Relaxed crystal structures

NaAg3TiSe4 (P-43m), relaxed in r2SCAN+rVV10:
{"group": "P-43m", "cell": {"a": 6.189}, "sites": [["Na", "1a", 0, 0, 0], ["Ag", "3c", 0, 0.5, 0.5], ["Ti", "1b", 0.5, 0.5, 0.5], ["Se", "4e", 0.2716, 0.2716, 0.2716]]}

KAg3TiTe4 (P-43m), relaxed in r2SCAN+rVV10:
{"group": "P-43m", "cell": {"a": 6.716}, "sites": [["K", "1a", 0, 0, 0], ["Ag", "3c", 0, 0.5, 0.5], ["Ti", "1b", 0.5, 0.5, 0.5], ["Te", "4e", 0.2753, 0.2753, 0.2753]]}

NaAg3TiTe4 (P-43m), relaxed in r2SCAN+rVV10:
{"group": "P-43m", "cell": {"a": 6.533}, "sites": [["Na", "1a", 0, 0, 0], ["Ag", "3c", 0, 0.5, 0.5], ["Ti", "1b", 0.5, 0.5, 0.5], ["Te", "4e", 0.2661, 0.2661, 0.2661]]}

LiCu3TiTe4 (P-43m), relaxed in r2SCAN+rVV10:
{"group": "P-43m", "cell": {"a": 6.046}, "sites": [["Li", "1a", 0, 0, 0], ["Cu", "3c", 0, 0.5, 0.5], ["Ti", "1b", 0.5, 0.5, 0.5], ["Te", "4e", 0.2525, 0.2525, 0.2525]]}

RbCu3TiSe4 (P-43m), relaxed in r2SCAN+rVV10:
{"group": "P-43m", "cell": {"a": 6.117}, "sites": [["Rb", "1a", 0, 0, 0], ["Cu", "3c", 0, 0.5, 0.5], ["Ti", "1b", 0.5, 0.5, 0.5], ["Se", "4e", 0.2791, 0.2791, 0.2791]]}

KAg3TiSe4 (P-43m), relaxed in r2SCAN+rVV10:
{"group": "P-43m", "cell": {"a": 6.345}, "sites": [["K", "1a", 0, 0, 0], ["Ag", "3c", 0, 0.5, 0.5], ["Ti", "1b", 0.5, 0.5, 0.5], ["Se", "4e", 0.2801, 0.2801, 0.2801]]}

LiCu3TiSe4 (P-43m), relaxed in r2SCAN+rVV10:
{"group": "P-43m", "cell": {"a": 5.672}, "sites": [["Li", "1a", 0, 0, 0], ["Cu", "3c", 0, 0.5, 0.5], ["Ti", "1b", 0.5, 0.5, 0.5], ["Se", "4e", 0.2559, 0.2559, 0.2559]]}
